Relaxed surfaces of Mn2FeSi (F-43m)

Miller indices refer to the conventional cell with roughly a = 5.6 Å. A slab's termination, or an adsorbate's site, needn't be the most stable one. Unless it was free, the lattice is the bulk crystal's, which may come from another functional.

A (111) slab (4 Fe, 8 Mn and 4 Si atoms, net moment 6.7 μB), relaxed in r2SCAN with the first 6 atoms held:
16
Lattice="3.997 0 0 -1.9985 3.4615 0 0 0 26.5184" pbc="T T F"
Si 1.999 1.154 11.219
Fe 0 0 12.035
Mn 0 2.308 12.851
Mn 1.999 1.154 13.667
Si 0 0 14.483
Fe 0 2.308 15.299
Mn 0 0 7.063
Si 0 2.308 8.06
Fe 1.999 1.154 8.632
Mn 0 0 9.566
Mn 0 2.308 10.43
Mn 1.999 1.154 16.107
Mn 0 0 16.976
Si 0 2.308 17.865
Fe 1.999 1.154 18.538
Mn 0 0 19.572

A (331) slab (8 Fe, 16 Mn and 8 Si atoms, net moment 11.4 μB), relaxed in r2SCAN with the first 12 atoms held:
32
Lattice="3.997 0 0 1.9985 8.7114 0 0 0 24.3303" pbc="T T F"
Fe 3.997 3.668 10.382
Mn 1.999 2.292 10.706
Mn 3.997 0.917 11.03
Si 3.997 8.253 11.355
Fe 1.999 6.877 11.679
Mn 3.997 5.502 12.003
Mn 1.999 4.126 12.327
Si 3.997 2.751 12.651
Fe 1.999 1.375 12.976
Mn 0 0 13.3
Mn 3.997 7.336 13.624
Si 1.999 5.96 13.948
Mn 0 0.001 7.082
Si 3.997 7.211 7.475
Fe 1.999 6.025 7.735
Mn 3.997 4.59 8.043
Mn 1.999 3.17 8.243
Fe 1.999 0.504 8.942
Si 3.997 1.82 8.863
Mn 1.999 7.816 9.412
Mn 3.997 6.399 9.749
Si 1.999 5.028 10.036
Fe 3.997 4.622 14.331
Mn 1.999 3.199 14.624
Mn 3.997 1.753 14.935
Si 1.999 0.441 15.425
Fe 1.999 7.77 15.477
Mn 3.997 6.496 16.151
Mn 1.999 5.071 16.361
Si 3.997 3.584 16.55
Fe 1.999 2.36 16.901
Mn 3.997 0.819 17.31

A (100) slab (4 Fe, 8 Mn and 4 Si atoms, net moment 7.5 μB), relaxed in r2SCAN with the first 8 atoms held:
16
Lattice="3.997 0 0 0 3.997 0 0 0 24.1722" pbc="T T F"
Fe 0 0 9.966
Mn 1.999 1.999 9.966
Mn 1.999 0 11.38
Si 0 1.999 11.38
Mn 0 0 12.793
Fe 1.999 1.999 12.793
Si 1.999 0 14.206
Mn 0 1.999 14.206
Mn 0 0 6.733
Fe 1.999 1.999 6.934
Mn 0 1.999 8.44
Si 1.999 0 8.533
Fe 0 0 15.688
Mn 1.999 1.999 15.663
Si 0 1.999 17.005
Mn 1.999 0 17.291
